Relaxed structures from a DFT study of these cases:
- a top Hf atom (originally bonded to 6 O) on bare monoclinic HfO2(-111)
- a top Hf atom (originally bonded to 6 O) carrying 1 Me2amd (the surface has 1 H on its O atoms; Me2amd = N,N'-dimethylacetamidinate) on bare monoclinic HfO2(-111)
- a top Hf atom (originally bonded to 6 O) carrying 2 Me2amd (the surface has 2 H on its O atoms; Me2amd = N,N'-dimethylacetamidinate) on bare monoclinic HfO2(-111)

They can include metastable forms and reference structures, such as a clean host or a free molecule. Learned potentials proposed many of the starting structures, and made any amorphous part.

A slab (C8H20Hf36N4O72), relaxed in r2SCAN+rVV10 with the first 36 atoms held:
140
Lattice="11.8704 0 0 -4.9449 11.0328 0 0 0 27.5" pbc="T T F"
O 7.925 3.174 6
O 2.319 6.852 6
O -3.286 10.529 6
O 10.59 0.415 6.448
O 4.985 4.093 6.448
O -0.62 7.771 6.448
O 4.385 0.5 6.553
O -1.22 4.177 6.553
O 5.045 7.855 6.553
O 8.164 0.628 6.949
Hf 9.442 2.306 6.904
O 2.559 4.306 6.949
Hf 3.837 5.984 6.904
O -3.046 7.983 6.949
Hf -1.768 9.662 6.904
O 1.771 1.988 7.136
O 8.036 5.665 7.136
O 2.431 9.343 7.136
Hf 3.791 2.556 7.16
Hf -1.815 6.234 7.16
Hf 4.451 9.911 7.16
Hf 6.25 0.095 7.445
Hf 0.579 0.316 7.425
Hf 0.645 3.773 7.445
Hf 6.844 3.994 7.425
Hf 6.91 7.45 7.445
Hf 1.239 7.671 7.425
O 5.826 2.099 7.943
O 0.221 5.776 7.943
O 6.486 9.454 7.943
O -0.571 2.208 8.154
O 5.695 5.886 8.154
O 0.089 9.564 8.154
O 8.513 3.061 8.492
O 2.908 6.738 8.492
O -2.697 10.416 8.492
O 3.731 2.9 9.137
O -1.878 6.562 9.128
O 4.392 10.218 9.131
O 6.628 0.167 9.49
O 1.035 3.851 9.496
O 7.293 7.532 9.504
O 0.238 0.266 9.723
O 6.5 3.947 9.74
O 0.875 7.615 9.718
Hf 5.493 2.024 10.034
Hf 6.137 9.378 10.042
Hf -0.124 5.701 10.057
O 4.207 0.447 10.2
Hf -0.281 2.231 10.251
O -1.373 4.088 10.253
Hf 5.985 5.916 10.275
O 4.881 7.777 10.257
Hf 0.371 9.591 10.264
O 9.638 1.658 10.537
Hf 8.54 3.503 10.503
Hf 2.913 7.191 10.495
Hf -2.675 10.917 10.501
O 4.051 5.349 10.572
O -1.58 9.056 10.574
Hf 8.365 0.076 10.733
Hf -2.822 7.45 10.74
Hf 2.759 3.773 10.761
O 2.404 9.164 11.036
O 1.73 1.872 11.088
O 8.069 5.505 11.055
O 7.217 1.895 11.269
O 1.626 5.601 11.277
O -3.993 9.29 11.287
O 4.533 2.907 11.647
O -1.102 6.612 11.614
O 5.195 10.261 11.653
O -0.331 2.496 12.319
O 6.075 6.328 12.31
O 0.383 10.099 12.268
O 8.738 3.542 12.605
O 3.25 7.221 12.632
O -2.418 10.968 12.626
H -1.14 2.854 12.718
O -3.185 7.353 12.847
O 3.049 10.994 12.764
O 2.435 3.704 12.869
Hf 7.845 5.341 13.239
Hf 2.05 9.155 13.315
Hf -3.619 9.38 13.331
Hf 1.381 1.806 13.409
Hf 7.66 1.967 13.394
Hf 2.006 5.691 13.434
O 0.878 7.497 13.494
Hf 4.507 3.218 13.603
O 0.04 5.17 13.627
Hf -1.144 6.954 13.625
Hf 5.089 10.575 13.653
O 0.227 0.107 13.808
O 5.706 1.473 13.812
O 6.528 3.815 13.82
Hf 5.036 7.165 13.762
Hf -0.545 10.852 13.845
O 6.371 8.753 13.851
O 4.014 5.281 14.18
O -1.76 9.016 14.215
O 3.911 9.005 14.319
O 9.272 1.281 14.4
O 3.283 1.7 14.35
O -2.337 5.438 14.398
O 0.955 9.939 14.774
O 0.519 2.779 14.895
O 6.592 6.256 14.911
H 6.267 5.452 15.332
Hf -0.534 4.359 15.385
N 1.575 5.669 15.816
H 7.833 4.083 15.943
N -0.474 6.641 15.984
H 3.024 4.269 16.341
C 0.792 6.619 16.376
H -2.434 7.193 16.394
H 8.094 2.427 16.51
H 3.57 5.923 16.569
C 8.3 3.485 16.722
N 9.707 3.783 16.735
C 2.708 5.26 16.659
H -1.262 8.485 16.697
C -1.436 7.41 16.776
H 0.961 8.566 17.138
H 1.685 2.622 17.257
C 1.286 7.562 17.422
N -0.094 3.67 17.528
H 2.369 7.553 17.503
C -1.337 3.21 17.612
H 7.812 3.747 17.669
H 2.41 5.201 17.707
H -1.403 7.105 17.826
H 10.145 1.151 17.995
C 1.003 2.893 18.067
H 0.853 7.326 18.397
H 0.679 1.961 18.536
C 10.085 2.107 18.523
H 9.045 2.253 18.809
H 1.565 3.464 18.812
H 10.694 2.046 19.422

A slab (C8H20Hf36N4O72), relaxed in r2SCAN+rVV10 with the first 36 atoms held:
140
Lattice="11.8704 0 0 -4.9449 11.0328 0 0 0 27.5" pbc="T T F"
O 7.925 3.174 6
O 2.319 6.852 6
O -3.286 10.529 6
O 10.59 0.415 6.448
O 4.985 4.093 6.448
O -0.62 7.771 6.448
O 4.385 0.5 6.553
O -1.22 4.177 6.553
O 5.045 7.855 6.553
O 8.164 0.628 6.949
Hf 9.442 2.306 6.904
O 2.559 4.306 6.949
Hf 3.837 5.984 6.904
O -3.046 7.983 6.949
Hf -1.768 9.662 6.904
O 1.771 1.988 7.136
O 8.036 5.665 7.136
O 2.431 9.343 7.136
Hf 3.791 2.556 7.16
Hf -1.815 6.234 7.16
Hf 4.451 9.911 7.16
Hf 6.25 0.095 7.445
Hf 0.579 0.316 7.425
Hf 0.645 3.773 7.445
Hf 6.844 3.994 7.425
Hf 6.91 7.45 7.445
Hf 1.239 7.671 7.425
O 5.826 2.099 7.943
O 0.221 5.776 7.943
O 6.486 9.454 7.943
O -0.571 2.208 8.154
O 5.695 5.886 8.154
O 0.089 9.564 8.154
O 8.513 3.061 8.492
O 2.908 6.738 8.492
O -2.697 10.416 8.492
O 3.727 2.901 9.123
O -1.873 6.556 9.125
O 4.388 10.239 9.138
O 6.637 0.163 9.5
O 1.026 3.851 9.49
O 7.295 7.533 9.495
O 0.235 0.265 9.713
O 6.496 3.937 9.749
O 0.896 7.631 9.721
Hf 5.507 2.02 10.039
Hf -0.119 5.698 10.043
Hf 6.13 9.375 10.025
O 4.214 0.435 10.196
Hf -0.288 2.227 10.245
O 4.878 7.776 10.201
O -1.371 4.094 10.283
Hf 5.992 5.906 10.274
Hf 0.372 9.594 10.265
O 9.639 1.654 10.535
Hf 2.933 7.21 10.5
Hf -2.673 10.914 10.485
Hf 8.531 3.496 10.552
O 4.059 5.345 10.6
O -1.585 9.059 10.559
Hf 2.756 3.77 10.731
Hf -2.839 7.451 10.716
Hf 8.359 0.096 10.777
O 1.715 1.866 11.083
O 8.073 5.497 11.057
O 2.424 9.188 11.085
O 7.214 1.897 11.292
O 1.632 5.612 11.263
O -3.995 9.3 11.276
O 4.446 2.84 11.602
O -1.068 6.674 11.582
O 5.192 10.23 11.651
O -0.362 2.444 12.32
O 6.092 6.442 12.26
O 0.39 10.045 12.287
H -1.214 2.789 12.649
O 3.236 7.227 12.628
O -2.399 10.962 12.614
O 8.835 3.489 12.695
O -3.16 7.378 12.808
O 8.069 0.03 12.866
O 2.41 3.696 12.85
O 6.424 3.836 13.347
Hf 7.764 5.413 13.311
Hf 2.091 9.152 13.342
Hf -3.583 9.378 13.317
Hf 1.4 1.778 13.366
Hf 2.047 5.704 13.389
Hf 7.639 2.053 13.515
Hf 4.472 3.231 13.542
O 0.025 5.181 13.477
Hf -1.14 6.999 13.545
Hf 5.169 10.456 13.63
O 0.912 7.486 13.689
O 0.257 0.089 13.805
O 5.688 1.486 13.755
Hf 5.133 7.085 13.841
Hf -0.519 10.861 13.845
O 6.406 8.775 13.862
O 3.973 5.264 14.166
O -1.731 9.006 14.216
O 3.272 1.68 14.343
O 3.946 8.961 14.34
O -2.288 5.53 14.406
O 9.406 1.196 14.523
O 6.638 6.188 14.774
O 0.993 9.987 14.789
O 0.495 2.713 14.873
Hf -0.575 4.327 15.112
H 9.793 1.793 15.207
H 5.525 2.545 15.733
N 7.552 3.031 15.732
H 5.867 4.321 15.849
N 1.454 5.224 15.805
H 2.669 3.556 16.068
C 6.175 3.314 16.157
N 9.801 3.204 16.321
N -0.422 6.317 16.273
C 0.877 6.282 16.445
C 2.509 4.521 16.55
C 8.483 3.44 16.562
H 3.456 5.065 16.563
H -2.266 7.227 16.558
H -0.905 8.36 16.579
H 1.512 8.265 16.67
C -1.234 7.362 16.88
H -0.318 2.499 17.205
H 6.047 3.223 17.237
C 1.635 7.312 17.205
H 2.694 7.076 17.27
C -1.215 3.044 17.512
H 7.408 5.011 17.519
H 2.19 4.324 17.58
C 8.123 4.235 17.796
H -0.898 3.992 17.979
H -1.198 7.292 17.973
H 9.004 4.715 18.216
H 1.227 7.453 18.209
H 10.169 2.454 18.294
H 7.667 3.62 18.576

A slab (C8H20Hf36N4O72), relaxed in r2SCAN+rVV10 with the first 36 atoms held:
140
Lattice="11.8704 0 0 -4.9449 11.0328 0 0 0 27.5" pbc="T T F"
O 7.925 3.174 6
O 2.319 6.852 6
O -3.286 10.529 6
O 10.59 0.415 6.448
O 4.985 4.093 6.448
O -0.62 7.771 6.448
O 4.385 0.5 6.553
O -1.22 4.177 6.553
O 5.045 7.855 6.553
O 8.164 0.628 6.949
Hf 9.442 2.306 6.904
O 2.559 4.306 6.949
Hf 3.837 5.984 6.904
O -3.046 7.983 6.949
Hf -1.768 9.662 6.904
O 1.771 1.988 7.136
O 8.036 5.665 7.136
O 2.431 9.343 7.136
Hf 3.791 2.556 7.16
Hf -1.815 6.234 7.16
Hf 4.451 9.911 7.16
Hf 6.25 0.095 7.445
Hf 0.579 0.316 7.425
Hf 0.645 3.773 7.445
Hf 6.844 3.994 7.425
Hf 6.91 7.45 7.445
Hf 1.239 7.671 7.425
O 5.826 2.099 7.943
O 0.221 5.776 7.943
O 6.486 9.454 7.943
O -0.571 2.208 8.154
O 5.695 5.886 8.154
O 0.089 9.564 8.154
O 8.513 3.061 8.492
O 2.908 6.738 8.492
O -2.697 10.416 8.492
O 3.729 2.905 9.123
O -1.87 6.564 9.124
O 4.386 10.241 9.138
O 6.639 0.165 9.501
O 1.028 3.852 9.49
O 7.295 7.534 9.494
O 0.234 0.264 9.713
O 6.495 3.936 9.75
O 0.898 7.634 9.723
Hf 5.508 2.021 10.04
Hf -0.119 5.698 10.041
Hf 6.132 9.373 10.02
O 4.213 0.434 10.183
Hf -0.289 2.227 10.241
O 4.876 7.775 10.196
O -1.372 4.096 10.271
Hf 5.992 5.905 10.276
Hf 0.372 9.598 10.267
O 9.639 1.654 10.537
Hf 2.933 7.211 10.503
Hf -2.672 10.916 10.486
Hf 8.531 3.501 10.551
O 4.06 5.343 10.608
O -1.581 9.06 10.571
Hf 2.754 3.768 10.733
Hf -2.84 7.45 10.716
Hf 8.357 0.1 10.781
O 1.713 1.865 11.082
O 8.076 5.502 11.052
O 2.423 9.192 11.092
O 7.214 1.899 11.296
O 1.63 5.611 11.266
O -3.994 9.3 11.275
O 4.435 2.82 11.606
O -1.068 6.669 11.583
O 5.188 10.223 11.643
O -0.356 2.464 12.306
O 6.1 6.457 12.255
O 0.401 10.082 12.286
H -1.202 2.82 12.639
O 3.237 7.227 12.627
O -2.397 10.969 12.612
O 8.855 3.504 12.687
O -3.154 7.379 12.812
O 8.075 0.043 12.882
O 2.403 3.696 12.855
O 6.426 3.843 13.284
Hf 7.77 5.416 13.319
Hf 2.092 9.163 13.344
Hf -3.575 9.382 13.314
Hf 1.389 1.788 13.365
Hf 2.043 5.704 13.388
Hf 7.65 2.084 13.516
Hf 4.475 3.232 13.542
O 0.026 5.193 13.502
Hf -1.133 7.006 13.544
Hf 5.176 10.442 13.614
O 0.914 7.498 13.681
O 0.256 0.089 13.795
O 5.698 1.515 13.814
Hf 5.135 7.082 13.836
O 6.414 8.77 13.862
Hf -0.516 10.877 13.85
O 3.975 5.261 14.16
O -1.722 9.018 14.212
O 3.259 1.686 14.345
O 3.947 8.961 14.34
O -2.282 5.546 14.424
O 9.47 1.214 14.483
O 6.629 6.175 14.766
O 0.993 9.993 14.792
O 0.419 2.706 14.856
H 10.031 1.765 15.051
Hf -0.606 4.352 15.143
H 5.828 4.08 15.506
N 7.621 3.042 15.699
N 1.457 5.211 15.816
H 2.663 3.535 16.078
H 5.626 2.412 16.182
C 6.251 3.312 16.164
N -0.397 6.337 16.291
N 9.825 3.232 16.439
C 0.903 6.284 16.449
C 2.522 4.509 16.548
H 3.475 5.042 16.53
H -2.224 7.275 16.59
H -0.849 8.392 16.56
C 8.526 3.002 16.671
H 1.538 8.27 16.671
C -1.185 7.405 16.89
H 6.225 3.778 17.149
H -0.103 3.386 17.25
H 2.744 7.08 17.218
C 1.683 7.313 17.191
C -1.107 3.033 17.54
H 2.228 4.334 17.59
H 10.92 1.976 17.785
H -1.129 7.358 17.983
H 7.14 2.179 18.112
C 8.117 2.649 18.086
H 1.31 7.438 18.21
H -1.38 3.58 18.446
H 8.838 1.952 18.51
H 8.099 3.529 18.736

A slab (C8H20Hf36N4O72), relaxed in r2SCAN+rVV10 with the first 36 atoms held:
140
Lattice="11.8704 0 0 -4.9449 11.0328 0 0 0 27.5" pbc="T T F"
O 7.925 3.174 6
O 2.319 6.852 6
O -3.286 10.529 6
O 10.59 0.415 6.448
O 4.985 4.093 6.448
O -0.62 7.771 6.448
O 4.385 0.5 6.553
O -1.22 4.177 6.553
O 5.045 7.855 6.553
O 8.164 0.628 6.949
Hf 9.442 2.306 6.904
O 2.559 4.306 6.949
Hf 3.837 5.984 6.904
O -3.046 7.983 6.949
Hf -1.768 9.662 6.904
O 1.771 1.988 7.136
O 8.036 5.665 7.136
O 2.431 9.343 7.136
Hf 3.791 2.556 7.16
Hf -1.815 6.234 7.16
Hf 4.451 9.911 7.16
Hf 6.25 0.095 7.445
Hf 0.579 0.316 7.425
Hf 0.645 3.773 7.445
Hf 6.844 3.994 7.425
Hf 6.91 7.45 7.445
Hf 1.239 7.671 7.425
O 5.826 2.099 7.943
O 0.221 5.776 7.943
O 6.486 9.454 7.943
O -0.571 2.208 8.154
O 5.695 5.886 8.154
O 0.089 9.564 8.154
O 8.513 3.061 8.492
O 2.908 6.738 8.492
O -2.697 10.416 8.492
O 3.728 2.898 9.138
O -1.872 6.566 9.126
O 4.392 10.23 9.13
O 6.63 0.17 9.493
O 1.037 3.845 9.498
O 7.292 7.541 9.498
O 0.242 0.269 9.715
O 0.883 7.618 9.726
O 6.491 3.939 9.75
Hf 5.498 2.026 10.039
Hf 6.131 9.378 10.038
Hf -0.12 5.7 10.051
O 4.212 0.441 10.2
Hf -0.298 2.23 10.239
O 4.878 7.779 10.233
O -1.374 4.093 10.25
Hf 5.994 5.916 10.272
Hf 0.377 9.59 10.267
O 9.636 1.665 10.541
Hf 8.535 3.526 10.541
Hf 2.924 7.196 10.511
Hf -2.665 10.892 10.473
O 4.051 5.344 10.579
O -1.577 9.053 10.574
Hf 8.367 0.083 10.739
Hf -2.836 7.437 10.735
Hf 2.765 3.783 10.756
O 8.057 5.522 11.038
O 2.415 9.172 11.044
O 1.742 1.851 11.085
O 7.215 1.893 11.288
O 1.623 5.594 11.283
O -3.992 9.3 11.281
O -1.092 6.617 11.608
O 5.196 10.268 11.644
O 4.5 2.884 11.652
O -0.303 2.491 12.3
O 6.06 6.358 12.283
O 0.393 10.084 12.277
O 8.763 3.548 12.633
O 3.23 7.228 12.642
O -2.417 10.984 12.616
H -1.102 2.851 12.716
O -3.173 7.379 12.827
O 3.066 10.998 12.787
O 2.381 3.677 12.875
Hf 1.473 1.738 13.256
Hf 7.744 5.416 13.343
Hf 2.092 9.126 13.314
Hf -3.621 9.384 13.327
Hf 7.684 1.985 13.402
Hf 2.01 5.689 13.424
O 0.878 7.489 13.538
Hf 4.513 3.223 13.609
Hf -1.143 6.988 13.59
Hf 5.085 10.556 13.646
O 6.5 3.782 13.707
O 0.021 5.158 13.658
O 0.247 0.146 13.816
Hf 5.128 7.116 13.848
O 6.373 8.817 13.839
O 5.714 1.467 13.86
Hf -0.498 10.841 13.865
O 3.971 5.244 14.15
O -1.754 9.024 14.209
O 3.92 9.002 14.346
O 9.342 1.297 14.414
O 3.255 1.698 14.353
O -2.329 5.523 14.453
O 6.633 6.262 14.781
O 0.978 9.919 14.785
O 0.276 2.658 14.882
H -0.377 1.949 15.024
Hf -0.7 4.49 15.402
N 1.55 5.544 15.848
H 7.623 4.429 16.029
N -0.429 6.617 16.072
H 7.806 2.668 16.264
H 2.946 4.068 16.316
C 0.858 6.559 16.403
H 3.583 5.686 16.537
H -2.338 7.338 16.46
C 8.085 3.662 16.649
N 9.511 3.858 16.678
C 2.688 5.072 16.652
H -1.066 8.553 16.665
C -1.322 7.502 16.817
H 1.243 8.544 16.937
H 1.477 2.555 17.243
C 1.452 7.549 17.345
H 2.526 7.426 17.446
C 10.299 3.186 17.523
N -0.311 3.601 17.483
H 7.639 3.756 17.646
H 9.748 1.143 17.724
H 2.419 5.016 17.709
H -1.293 7.266 17.885
C 0.756 2.792 18.03
C 9.787 2.043 18.345
H 0.988 7.485 18.332
H 0.41 1.842 18.442
H 8.77 2.245 18.675
H 1.288 3.328 18.822
H 10.408 1.844 19.215

A slab (C8H20Hf36N4O72), relaxed in r2SCAN+rVV10 with the first 36 atoms held:
140
Lattice="11.8704 0 0 -4.9449 11.0328 0 0 0 27.5" pbc="T T F"
O 7.925 3.174 6
O 2.319 6.852 6
O -3.286 10.529 6
O 10.59 0.415 6.448
O 4.985 4.093 6.448
O -0.62 7.771 6.448
O 4.385 0.5 6.553
O -1.22 4.177 6.553
O 5.045 7.855 6.553
O 8.164 0.628 6.949
Hf 9.442 2.306 6.904
O 2.559 4.306 6.949
Hf 3.837 5.984 6.904
O -3.046 7.983 6.949
Hf -1.768 9.662 6.904
O 1.771 1.988 7.136
O 8.036 5.665 7.136
O 2.431 9.343 7.136
Hf 3.791 2.556 7.16
Hf -1.815 6.234 7.16
Hf 4.451 9.911 7.16
Hf 6.25 0.095 7.445
Hf 0.579 0.316 7.425
Hf 0.645 3.773 7.445
Hf 6.844 3.994 7.425
Hf 6.91 7.45 7.445
Hf 1.239 7.671 7.425
O 5.826 2.099 7.943
O 0.221 5.776 7.943
O 6.486 9.454 7.943
O -0.571 2.208 8.154
O 5.695 5.886 8.154
O 0.089 9.564 8.154
O 8.513 3.061 8.492
O 2.908 6.738 8.492
O -2.697 10.416 8.492
O 3.731 2.916 9.121
O -1.875 6.57 9.123
O 4.399 10.267 9.136
O 6.642 0.176 9.501
O 1.027 3.838 9.489
O 7.298 7.539 9.496
O 0.232 0.27 9.709
O 6.49 3.939 9.732
O 0.889 7.63 9.732
Hf 5.499 2.027 10.034
Hf 6.133 9.367 10.025
O 4.208 0.433 10.145
Hf -0.123 5.717 10.067
Hf -0.29 2.239 10.21
O -1.372 4.081 10.246
O 4.86 7.786 10.174
Hf 5.99 5.926 10.267
Hf 0.379 9.599 10.272
Hf 8.529 3.518 10.518
Hf 2.918 7.2 10.519
Hf -2.66 10.893 10.461
O 9.664 1.664 10.587
O 4.066 5.349 10.609
O -1.564 9.046 10.589
Hf 2.757 3.801 10.736
Hf 8.356 0.092 10.774
Hf -2.815 7.426 10.751
O 8.034 5.503 11.038
O 1.707 1.858 11.064
O 2.439 9.192 11.056
O 7.246 1.926 11.276
O 1.626 5.597 11.252
O -3.984 9.302 11.267
O 4.419 2.804 11.603
O -1.132 6.544 11.62
O 5.188 10.236 11.652
O 6.076 6.55 12.24
O 0.438 10.168 12.256
O -0.381 2.514 12.397
H 10.779 1.869 12.618
O -2.348 10.98 12.578
O 8.903 3.588 12.681
O 3.241 7.238 12.657
O 2.374 3.681 12.842
O -3.162 7.394 12.846
O 8.027 0.018 12.868
Hf 1.557 1.71 13.232
O 6.435 3.834 13.204
Hf 7.673 5.474 13.288
O 0.824 7.514 13.296
Hf 2.09 9.135 13.307
Hf -3.59 9.384 13.306
Hf 7.648 2.047 13.467
Hf 4.493 3.248 13.535
Hf 1.981 5.722 13.473
Hf 5.15 10.541 13.613
O 0.274 0.145 13.651
O 0.037 5.082 13.702
Hf -1.121 6.978 13.688
Hf 5.094 7.151 13.838
O 5.718 1.511 13.857
O 6.411 8.833 13.915
Hf -0.482 10.849 13.86
O 9.682 1.524 14.028
Hf -1.355 3.657 14.075
O 3.986 5.215 14.079
O -1.745 9.064 14.206
O 3.276 1.684 14.348
O -2.395 5.431 14.317
O 3.944 9.029 14.323
O 0.485 2.64 14.832
O 6.565 6.191 14.758
O 0.991 9.916 14.767
H 1.042 3.117 15.452
H 5.889 3.953 15.512
N 7.703 2.914 15.594
N 1.834 6.297 15.689
N -0.44 6.851 15.819
H 3.709 7.232 15.926
H -2.455 7.375 16.031
C 6.368 3.196 16.148
H 5.743 2.302 16.229
N 9.913 3.322 16.186
H 3.684 5.537 16.444
C 3.1 6.456 16.413
C 0.721 6.599 16.394
C 8.686 2.978 16.515
C -1.603 7.115 16.66
H -0.152 4.079 16.889
H 6.417 3.685 17.121
C -0.942 3.403 17.223
H -1.916 6.232 17.231
H -1.441 7.954 17.344
H -0.482 2.431 17.435
H 2.976 6.84 17.422
C 0.777 6.607 17.91
H 7.468 2.044 18.027
C 8.387 2.618 17.955
H -1.333 3.817 18.155
H 1.519 5.909 18.291
H -0.186 6.329 18.328
H 1.019 7.604 18.289
H 9.201 2.014 18.354
H 8.294 3.502 18.593

A slab (C8H20Hf36N4O72), relaxed in r2SCAN+rVV10 with the first 36 atoms held:
140
Lattice="11.8704 0 0 -4.9449 11.0328 0 0 0 27.5" pbc="T T F"
O 7.925 3.174 6
O 2.319 6.852 6
O -3.286 10.529 6
O 10.59 0.415 6.448
O 4.985 4.093 6.448
O -0.62 7.771 6.448
O 4.385 0.5 6.553
O -1.22 4.177 6.553
O 5.045 7.855 6.553
O 8.164 0.628 6.949
Hf 9.442 2.306 6.904
O 2.559 4.306 6.949
Hf 3.837 5.984 6.904
O -3.046 7.983 6.949
Hf -1.768 9.662 6.904
O 1.771 1.988 7.136
O 8.036 5.665 7.136
O 2.431 9.343 7.136
Hf 3.791 2.556 7.16
Hf -1.815 6.234 7.16
Hf 4.451 9.911 7.16
Hf 6.25 0.095 7.445
Hf 0.579 0.316 7.425
Hf 0.645 3.773 7.445
Hf 6.844 3.994 7.425
Hf 6.91 7.45 7.445
Hf 1.239 7.671 7.425
O 5.826 2.099 7.943
O 0.221 5.776 7.943
O 6.486 9.454 7.943
O -0.571 2.208 8.154
O 5.695 5.886 8.154
O 0.089 9.564 8.154
O 8.513 3.061 8.492
O 2.908 6.738 8.492
O -2.697 10.416 8.492
O 3.73 2.907 9.138
O -1.876 6.569 9.126
O 4.395 10.222 9.129
O 6.628 0.171 9.489
O 1.036 3.849 9.498
O 7.295 7.533 9.503
O 0.242 0.268 9.723
O 6.498 3.948 9.738
O 0.874 7.616 9.72
Hf 5.488 2.026 10.032
Hf 6.14 9.377 10.041
Hf -0.119 5.7 10.059
O 4.201 0.448 10.182
Hf -0.279 2.232 10.249
O -1.374 4.086 10.239
O 4.881 7.779 10.25
Hf 5.982 5.919 10.272
Hf 0.372 9.594 10.264
O 9.638 1.66 10.535
Hf 8.541 3.504 10.496
Hf 2.911 7.191 10.496
Hf -2.675 10.921 10.506
O 4.055 5.351 10.58
O -1.573 9.053 10.594
Hf 8.365 0.079 10.727
Hf -2.819 7.446 10.74
Hf 2.756 3.778 10.771
O 8.061 5.506 11.05
O 2.41 9.168 11.028
O 1.725 1.876 11.1
O 7.214 1.898 11.267
O 1.635 5.604 11.271
O -3.991 9.289 11.288
O -1.123 6.567 11.615
O 4.528 2.9 11.651
O 5.199 10.264 11.651
O -0.345 2.499 12.319
O 6.081 6.348 12.31
O 0.404 10.158 12.253
O 8.743 3.543 12.594
O 3.273 7.238 12.642
O -2.41 10.966 12.625
H -1.182 2.812 12.697
O 3.057 11.003 12.762
O 2.428 3.719 12.88
O -3.175 7.356 12.855
Hf 7.835 5.343 13.218
O 0.848 7.533 13.333
Hf 2.058 9.166 13.299
Hf -3.608 9.385 13.331
Hf 1.37 1.827 13.425
Hf 7.658 1.972 13.383
Hf 2.036 5.724 13.456
Hf 4.502 3.22 13.607
Hf -1.122 6.981 13.621
Hf 5.098 10.589 13.646
O 0.105 5.195 13.698
O 0.236 0.115 13.812
O 5.713 1.481 13.848
O 6.536 3.819 13.811
Hf 5.054 7.178 13.774
Hf -0.537 10.86 13.841
O 6.381 8.763 13.855
O 4.047 5.259 14.154
O -1.749 9.017 14.218
O 3.274 1.701 14.347
O 3.923 9.027 14.314
O 9.294 1.314 14.373
O -2.337 5.403 14.369
O 0.955 9.921 14.761
O 0.471 2.797 14.901
O 6.622 6.258 14.906
Hf -0.705 4.318 15.313
H 6.317 5.451 15.337
N 1.85 6.301 15.753
N -0.456 6.611 15.899
H 7.685 3.556 16.079
H 3.733 5.594 16.287
C 0.8 6.909 16.3
H 3.638 7.367 16.276
H -2.479 6.651 16.395
C 3.095 6.439 16.52
H 8.259 2.017 16.727
H -1.661 8.18 16.716
N 9.631 3.633 16.766
C -1.552 7.093 16.758
C 8.294 3.104 16.866
H 1.946 8.417 17.312
H 0.209 8.679 17.324
N -0.151 4.009 17.432
C 0.984 7.921 17.394
H 1.414 2.601 17.621
H 2.913 6.452 17.596
C -1.293 3.353 17.656
H 7.821 3.355 17.822
H 1.862 4.291 17.832
H -1.408 6.779 17.796
C 1.081 3.56 18.039
H 0.909 7.448 18.379
H 11.08 1.491 18.541
H 9.411 1.992 18.848
C 10.433 2.347 18.755
H 0.997 3.459 19.126
H -1.113 2.766 19.709
